Relaxed structures from a DFT study of N on O's site in a stack of monoclinic HfO2(010) between TiN(001) electrodes with 3.7 more O per nm²

They can include metastable forms and reference structures, such as a clean host or a free molecule. Learned potentials proposed many of the starting structures, and made any amorphous part.

A periodic cell (Hf56N61O119Ti60), relaxed in r2SCAN:
296
Lattice="10.59 0 0 3.6134 10.0883 0 -0.6001 1.0899 30.2853" pbc="T T T"
N 8.746 0.359 0.067
N 4.665 1.216 0.107
N 11.133 2.066 0.103
N 7.014 2.896 0.106
N 2.924 3.757 0.08
N 9.388 4.548 0.134
N 11.788 6.221 0.082
N 7.651 7.097 0.095
N 3.513 7.977 0.071
N 10.008 8.756 0.142
N 5.899 9.665 0.105
N 5.294 5.444 0.162
N 6.715 0.795 2.121
N 2.599 1.644 2.113
N 9.08 2.473 2.117
N 4.964 3.316 2.12
N 11.453 4.156 2.123
N 7.334 4.998 2.149
N 3.229 5.853 2.12
N 9.704 6.661 2.12
N 5.592 7.543 2.109
N 12.063 8.349 2.112
N 7.961 9.202 2.144
N 3.84 10.052 2.11
Ti 8.772 0.362 2.168
Ti 4.659 1.201 2.186
Ti 11.132 2.061 2.165
Ti 7.022 2.908 2.19
Ti 2.905 3.75 2.175
Ti 9.395 4.564 2.188
Ti 5.289 5.435 2.198
Ti 11.764 6.241 2.187
Ti 7.646 7.102 2.194
Ti 3.53 7.967 2.179
Ti 10.009 8.767 2.193
Ti 5.898 9.64 2.178
Ti 4.965 3.315 4.248
Ti 5.593 7.535 4.241
Ti 12.064 8.367 4.248
N 8.769 0.374 4.271
Ti 6.718 0.79 4.272
N 4.657 1.217 4.271
Ti 2.596 1.644 4.267
N 11.135 2.059 4.269
Ti 9.086 2.467 4.253
N 7.026 2.893 4.278
N 2.913 3.744 4.263
Ti 11.453 4.154 4.292
N 9.393 4.57 4.276
Ti 7.335 4.986 4.299
N 5.281 5.424 4.275
Ti 3.229 5.851 4.274
N 11.758 6.261 4.271
Ti 9.698 6.671 4.267
N 7.646 7.098 4.267
N 3.534 7.951 4.265
N 10.014 8.777 4.279
Ti 7.962 9.206 4.293
N 5.901 9.628 4.263
Ti 3.841 10.054 4.286
Ti 2.917 3.755 6.349
Ti 5.281 5.42 6.348
Ti 7.638 7.086 6.343
Ti 8.772 0.372 6.376
N 6.715 0.789 6.427
Ti 4.654 1.233 6.354
N 2.599 1.638 6.419
Ti 0.542 2.071 6.373
N 9.087 2.47 6.429
Ti 7.03 2.881 6.364
N 4.966 3.319 6.396
N 11.454 4.172 6.429
Ti 9.398 4.554 6.362
N 7.335 4.978 6.432
N 3.223 5.861 6.421
Ti 11.753 6.28 6.354
N 9.698 6.668 6.42
N 5.593 7.523 6.391
Ti 3.531 7.958 6.353
N 12.065 8.366 6.416
Ti 10.023 8.772 6.365
N 7.963 9.205 6.421
Ti 5.905 9.613 6.35
N 3.847 10.049 6.423
N 8.771 0.368 8.437
N 4.648 1.217 8.433
N 7.028 2.857 8.435
N 2.92 3.766 8.398
N 5.276 5.425 8.446
N 7.633 7.078 8.379
N 3.539 7.973 8.405
N 5.913 9.626 8.433
N 0.568 2.074 8.472
N 9.415 4.544 8.47
N 11.729 6.301 8.459
N 10.003 8.764 8.46
Ti 6.753 0.853 8.585
Ti 2.57 1.592 8.558
Ti 4.861 3.334 8.643
Ti 11.511 4.237 8.595
Ti 7.301 4.901 8.586
Ti 3.262 5.944 8.578
Ti 9.637 6.614 8.579
Ti 5.702 7.504 8.644
Ti 7.985 9.252 8.553
Ti 3.821 9.97 8.585
Ti 9.181 2.487 8.705
Ti 11.968 8.349 8.73
O 4.792 3.266 10.443
O 5.81 7.589 10.447
O 2.375 1.498 10.534
O 1.253 4.253 10.523
O 7.296 4.499 10.487
O 3.218 6.387 10.461
O 9.255 6.64 10.46
O 8.18 9.336 10.51
O 3.602 9.831 10.539
O 7.001 0.946 10.556
O 9.443 2.261 10.582
O 11.701 8.559 10.604
Hf 0.791 2.485 11.465
Hf 6.375 2.729 11.461
Hf 4.223 8.044 11.499
Hf 9.768 8.35 11.473
Hf 12.414 10.468 11.652
Hf 7.107 10.476 11.89
Hf 2.558 5.269 12.006
Hf 8.064 5.613 11.98
O 5.055 1.503 12.552
O 10.264 1.426 12.784
O 4.119 6.538 12.81
O 9.531 6.814 12.848
O 5.629 9.175 12.765
O 2.948 9.046 12.944
O 10.969 9.28 12.926
O 7.663 1.716 12.988
O 1.137 3.941 12.989
O 6.525 4.112 12.968
O 9.094 4.282 13.027
O 8.325 9.153 13.05
O 2.294 1.604 13.098
O 3.758 4.093 13.092
O 12.145 6.517 13.178
O 6.84 6.611 13.176
Hf 5.239 5.388 14.027
Hf 10.549 5.442 14.04
Hf 4.401 10.408 14.046
Hf 9.72 10.511 14.051
Hf 2.573 3.152 14.513
Hf 7.921 3.221 14.462
Hf 7.059 8.18 14.477
Hf 12.327 8.209 14.463
O 6.23 2.119 15.15
O 0.933 2.024 15.215
O 5.382 7.111 15.189
O 10.704 7.117 15.233
O 9.336 4.541 15.538
O 3.189 9.515 15.469
O 5.85 9.578 15.505
O 8.493 9.593 15.523
O 11.118 9.612 15.529
O 1.378 4.538 15.56
O 4.043 4.522 15.567
O 6.696 4.557 15.572
O 3.587 2.031 15.84
O 8.874 2.054 15.805
O 2.712 7.088 15.859
O 8.017 7.108 15.866
Hf 5.26 3.15 16.628
Hf 10.537 3.13 16.609
Hf 4.394 8.17 16.607
Hf 9.704 8.201 16.621
Hf 7.103 10.452 17.047
Hf 2.646 5.413 17.061
Hf 7.948 5.418 17.073
Hf 12.371 10.485 17.078
O -0.066 1.411 17.7
O 5.146 1.448 17.747
O 4.346 6.475 17.751
O 9.639 6.484 17.755
O 1.216 4.02 18.085
O 6.5 4.055 18.097
O 10.967 9 18.078
O 3.028 9.053 18.148
O 5.671 9.072 18.06
O 8.312 9.067 18.14
O 3.86 4.015 18.165
O 9.163 4.033 18.158
O 2.546 1.431 18.501
N 7.84 1.437 18.488
O 1.712 6.467 18.514
O 7 6.495 18.502
Hf 5.291 5.417 19.212
Hf 10.578 5.408 19.201
Hf 4.436 10.452 19.177
Hf 9.794 10.501 19.168
Hf 2.579 3.145 19.626
Hf 7.87 3.103 19.611
Hf 7.051 8.217 19.623
Hf 12.326 8.206 19.62
O 0.852 2.084 20.314
O 5.332 7.142 20.326
O 10.624 7.121 20.335
O 6.136 2.09 20.365
O 4.002 4.549 20.674
O 9.324 4.556 20.694
O 3.167 9.594 20.668
O 5.809 9.59 20.729
O 8.455 9.588 20.68
O 1.363 4.525 20.753
O 6.63 4.559 20.782
O 11.109 9.569 20.765
O 3.497 2.102 21.108
O 8.822 2.108 21.124
O 2.688 7.127 21.073
O 7.983 7.129 21.072
Hf 10.522 3.146 21.778
Hf 5.215 3.171 21.79
Hf 4.378 8.198 21.757
Hf 9.679 8.2 21.768
Hf 2.62 5.413 22.204
Hf 7.929 5.433 22.204
Hf 7.08 10.455 22.198
Hf 12.378 10.476 22.212
O -0.119 1.459 22.981
O 5.127 1.492 22.986
O 4.311 6.499 22.955
O 9.61 6.515 22.975
O 1.199 3.999 23.297
O 3.825 4.028 23.306
O 6.478 4.025 23.33
O 9.158 4.061 23.331
O 5.641 9.049 23.252
O 2.994 9.076 23.288
O 8.292 9.085 23.273
O 10.95 9.067 23.279
O 7.795 1.495 23.61
O 1.627 6.492 23.595
O 6.95 6.492 23.637
O 2.495 1.398 23.688
Hf 9.758 10.458 24.316
Hf 5.27 5.432 24.352
Hf 10.589 5.41 24.367
Hf 4.419 10.386 24.365
Hf 2.611 3.097 24.783
Hf 7.926 3.202 24.783
Hf 7.096 8.218 24.801
Hf 12.37 8.173 24.79
O 6.423 1.924 25.723
O 5.49 6.999 25.65
O 10.777 7.095 25.652
O 8.576 9.521 25.741
O 1.051 1.806 25.834
O 4.002 4.457 25.777
O 3.24 9.328 25.797
O 11.195 9.673 25.841
O 1.357 4.33 25.9
O 9.37 4.565 25.868
O 5.808 9.498 25.857
O 9.042 2.096 26.041
O 2.798 6.796 25.977
O 8.214 7.072 26.018
O 6.697 4.438 26.065
O 3.659 2.02 26.278
Hf 4.265 7.996 26.848
Hf 9.774 8.344 26.826
Hf 5.222 3.136 26.94
Hf 10.505 3.143 27.175
Hf 8.105 5.567 27.331
Hf 7.929 1.04 27.368
Hf 2.559 5.261 27.355
Hf 5.951 10.88 27.369
O 9.865 1.262 28.244
O 11.214 5.053 28.221
O 6.339 2.023 28.291
O 1.712 2.578 28.268
O 8.726 3.779 28.283
O 4.148 4.277 28.316
O 5.031 9.111 28.338
O 11.077 9.358 28.304
O 6.518 6.025 28.378
O 3.072 6.971 28.366
O 9.109 7.226 28.367
O 7.535 10.345 28.384
Ti 10.948 5.262 30.097
Ti 3.148 11.125 30.126
Ti 1.962 2.671 30.244
Ti 8.505 3.641 30.244
Ti 6.625 6.108 30.183
Ti 2.69 6.997 30.249
Ti 5.026 8.71 30.242
Ti 11.407 9.375 30.235
Ti 7.466 10.277 30.184
Ti 6.143 1.93 30.27
Ti 4.343 4.36 30.275
Ti 9.066 7.668 30.25

A periodic cell (Hf56N61O119Ti60), relaxed in HSE06:
296
Lattice="10.59 0 0 3.6134 10.0883 0 -0.6001 1.0899 30.2853" pbc="T T T"
Ti 6.758 0.859 0.017
Ti 4.929 3.255 0.023
N 8.74 0.363 0.113
N 4.667 1.219 0.143
N 11.135 2.064 0.138
N 7.014 2.891 0.143
N 2.932 3.752 0.119
N 11.789 6.224 0.113
N 7.65 7.098 0.125
N 3.513 7.976 0.102
N 5.894 9.662 0.143
N 9.394 4.548 0.17
N 5.293 5.447 0.192
N 10.009 8.751 0.173
N 6.716 0.796 2.124
N 2.598 1.642 2.116
N 9.083 2.476 2.12
N 4.964 3.317 2.124
N 11.458 4.156 2.122
N 3.231 5.855 2.123
N 9.705 6.657 2.121
N 5.592 7.545 2.112
N 12.062 8.347 2.115
N 3.835 10.051 2.113
Ti 8.774 0.359 2.205
Ti 4.659 1.197 2.218
Ti 11.131 2.063 2.201
Ti 7.028 2.914 2.222
Ti 2.903 3.753 2.208
Ti 9.404 4.571 2.223
N 7.334 4.998 2.154
Ti 5.286 5.444 2.226
Ti 11.769 6.238 2.22
Ti 7.648 7.102 2.221
Ti 3.524 7.968 2.212
Ti 10.016 8.757 2.223
N 7.964 9.201 2.151
Ti 5.89 9.633 2.211
Ti 5.601 7.538 4.246
N 8.768 0.376 4.272
Ti 6.713 0.792 4.271
N 4.658 1.217 4.271
Ti 2.602 1.641 4.268
N 11.137 2.057 4.269
Ti 9.082 2.464 4.253
N 7.026 2.893 4.278
Ti 4.966 3.309 4.25
N 2.917 3.743 4.262
Ti 11.457 4.148 4.288
N 9.393 4.571 4.276
Ti 7.327 4.984 4.294
N 5.283 5.423 4.275
Ti 3.24 5.846 4.273
N 11.759 6.261 4.271
Ti 9.688 6.676 4.267
N 7.645 7.099 4.267
N 3.535 7.951 4.265
Ti 12.061 8.374 4.252
N 10.011 8.779 4.279
Ti 7.962 9.212 4.29
N 5.903 9.628 4.263
Ti 3.846 10.057 4.285
Ti 8.775 0.371 6.34
Ti 4.656 1.237 6.323
Ti 0.541 2.074 6.336
Ti 7.039 2.888 6.33
Ti 2.912 3.764 6.318
Ti 9.405 4.553 6.329
Ti 5.28 5.419 6.32
Ti 11.749 6.283 6.321
Ti 7.642 7.077 6.315
Ti 3.524 7.95 6.318
Ti 10.025 8.769 6.332
Ti 5.9 9.608 6.318
N 6.717 0.792 6.423
N 2.599 1.637 6.416
N 9.093 2.47 6.426
N 4.965 3.321 6.389
N 11.456 4.174 6.426
N 7.336 4.977 6.429
N 3.223 5.864 6.42
N 9.698 6.666 6.418
N 5.594 7.523 6.386
N 12.061 8.365 6.418
N 7.965 9.205 6.416
N 3.846 10.046 6.419
N 7.635 7.075 8.349
N 8.771 0.37 8.401
N 4.649 1.214 8.397
N 0.575 2.07 8.425
N 7.034 2.859 8.396
N 2.919 3.77 8.368
N 9.416 4.545 8.439
N 5.278 5.424 8.416
N 11.73 6.298 8.429
N 3.534 7.973 8.37
N 9.996 8.77 8.419
N 5.914 9.63 8.397
Ti 2.556 1.574 8.526
Ti 8 9.266 8.519
Ti 6.768 0.872 8.551
Ti 4.845 3.336 8.599
Ti 11.527 4.252 8.57
Ti 7.295 4.887 8.563
Ti 3.266 5.96 8.554
Ti 9.622 6.6 8.55
Ti 5.716 7.505 8.597
Ti 3.808 9.951 8.552
Ti 9.2 2.492 8.669
Ti 11.951 8.346 8.684
O 4.799 3.251 10.392
O 3.214 6.389 10.431
O 9.251 6.642 10.426
O 5.8 7.609 10.395
O 7.018 0.98 10.511
O 2.368 1.485 10.499
O 9.474 2.256 10.535
O 1.261 4.246 10.489
O 7.301 4.496 10.46
O 8.192 9.343 10.479
O 3.587 9.807 10.494
O 11.677 8.568 10.556
Hf 0.802 2.486 11.442
Hf 6.362 2.73 11.441
Hf 9.767 8.343 11.446
Hf 4.23 8.043 11.47
Hf 12.415 10.467 11.611
Hf 7.108 10.47 11.86
Hf 2.561 5.274 11.985
Hf 8.065 5.606 11.96
O 5.056 1.493 12.525
O 10.27 1.412 12.742
O 5.63 9.18 12.741
O 4.127 6.528 12.773
O 9.538 6.802 12.814
O 6.528 4.12 12.947
O 2.948 9.042 12.918
O 10.969 9.285 12.896
O 7.659 1.718 12.964
O 1.142 3.949 12.964
O 9.091 4.287 13.024
O 8.322 9.153 13.029
O 2.292 1.606 13.069
O 3.754 4.099 13.081
O 12.149 6.512 13.17
O 6.845 6.609 13.162
Hf 5.239 5.391 14.014
Hf 10.549 5.443 14.029
Hf 4.4 10.41 14.024
Hf 9.722 10.509 14.03
Hf 7.915 3.219 14.446
Hf 12.327 8.208 14.443
Hf 2.569 3.151 14.496
Hf 7.059 8.178 14.463
O 6.225 2.118 15.13
O 0.927 2.027 15.19
O 5.379 7.114 15.171
O 10.7 7.122 15.213
O 3.189 9.51 15.448
O 9.334 4.536 15.53
O 5.848 9.574 15.492
O 8.491 9.587 15.508
O 11.117 9.607 15.513
O 1.376 4.53 15.552
O 4.04 4.518 15.555
O 6.693 4.55 15.562
O 3.582 2.035 15.833
O 8.871 2.058 15.798
O 2.709 7.092 15.854
O 8.014 7.11 15.861
Hf 5.256 3.147 16.62
Hf 10.533 3.127 16.601
Hf 4.39 8.17 16.598
Hf 9.701 8.198 16.614
Hf 7.102 10.454 17.038
Hf 2.647 5.415 17.053
Hf 7.947 5.417 17.066
Hf 12.368 10.488 17.07
O -0.067 1.409 17.69
O 5.144 1.446 17.738
O 4.343 6.475 17.743
O 9.637 6.483 17.748
O 1.214 4.026 18.081
O 6.498 4.06 18.091
O 10.964 9.007 18.071
O 3.025 9.06 18.142
O 5.668 9.079 18.054
O 8.309 9.072 18.135
O 3.859 4.022 18.163
O 9.162 4.04 18.157
O 2.544 1.429 18.501
N 7.839 1.435 18.488
O 6.997 6.492 18.503
O 12.299 6.465 18.514
Hf 5.292 5.419 19.212
Hf 10.578 5.411 19.202
Hf 4.436 10.456 19.177
Hf 9.794 10.505 19.168
Hf 2.577 3.143 19.626
Hf 7.868 3.1 19.613
Hf 7.048 8.213 19.623
Hf 12.323 8.205 19.618
O 0.853 2.086 20.316
O 5.333 7.144 20.325
O 10.625 7.123 20.335
O 6.138 2.093 20.366
O 4.002 4.542 20.678
O 9.325 4.55 20.701
O 3.167 9.588 20.668
O 5.809 9.585 20.733
O 8.454 9.58 20.684
O 1.364 4.518 20.76
O 6.63 4.553 20.788
O 11.109 9.563 20.77
O 3.5 2.103 21.115
O 8.823 2.11 21.133
O 2.689 7.129 21.079
O 7.984 7.129 21.08
Hf 10.522 3.144 21.788
Hf 5.214 3.168 21.799
Hf 4.376 8.197 21.764
Hf 9.677 8.197 21.776
Hf 2.622 5.416 22.212
Hf 7.932 5.434 22.212
Hf 7.082 10.457 22.205
Hf 12.38 10.479 22.22
O -0.119 1.457 22.988
O 5.13 1.489 22.993
O 4.312 6.498 22.96
O 9.611 6.511 22.982
O 1.198 4.004 23.312
O 3.825 4.034 23.321
O 6.479 4.03 23.344
O 9.157 4.066 23.35
O 2.994 9.082 23.296
O 5.642 9.057 23.261
O 8.294 9.089 23.284
O 10.95 9.075 23.289
O 7.8 1.493 23.635
O 1.629 6.488 23.615
O 2.498 1.4 23.706
O 6.951 6.489 23.656
Hf 9.761 10.461 24.334
Hf 5.27 5.435 24.365
Hf 10.589 5.411 24.387
Hf 4.424 10.389 24.381
Hf 2.608 3.098 24.805
Hf 7.927 3.2 24.805
Hf 7.096 8.215 24.815
Hf 12.369 8.173 24.8
O 5.484 7.002 25.664
O 10.772 7.1 25.662
O 6.424 1.923 25.751
O 4.006 4.456 25.798
O 3.242 9.323 25.8
O 8.578 9.514 25.752
O 1.055 1.804 25.858
O 1.358 4.325 25.931
O 9.371 4.568 25.893
O 5.804 9.492 25.877
O 11.19 9.666 25.867
O 2.791 6.808 26.012
O 9.035 2.11 26.084
O 6.698 4.432 26.089
O 8.206 7.083 26.055
O 3.658 2.03 26.305
Hf 9.77 8.34 26.847
Hf 4.263 8.002 26.868
Hf 5.221 3.143 26.969
Hf 10.503 3.144 27.218
Hf 7.919 1.039 27.392
Hf 2.559 5.267 27.383
Hf 8.099 5.569 27.36
Hf 5.964 10.878 27.39
O 9.836 1.268 28.291
O 6.348 2.037 28.326
O 1.697 2.545 28.312
O 8.743 3.803 28.327
O 4.136 4.269 28.347
O 11.238 5.043 28.268
O 11.069 9.365 28.339
O 6.529 6.005 28.431
O 3.076 6.97 28.4
O 9.113 7.224 28.397
O 5.027 9.114 28.365
O 7.528 10.36 28.435
Ti 10.967 5.266 30.144
Ti 6.612 6.107 30.231
Ti 7.483 10.276 30.229
Ti 3.129 11.118 30.162
Ti 1.946 2.652 30.277
Ti 8.521 3.66 30.277
Ti 2.706 7.012 30.278
Ti 9.062 7.652 30.275
Ti 5.033 8.724 30.266
Ti 11.391 9.359 30.26
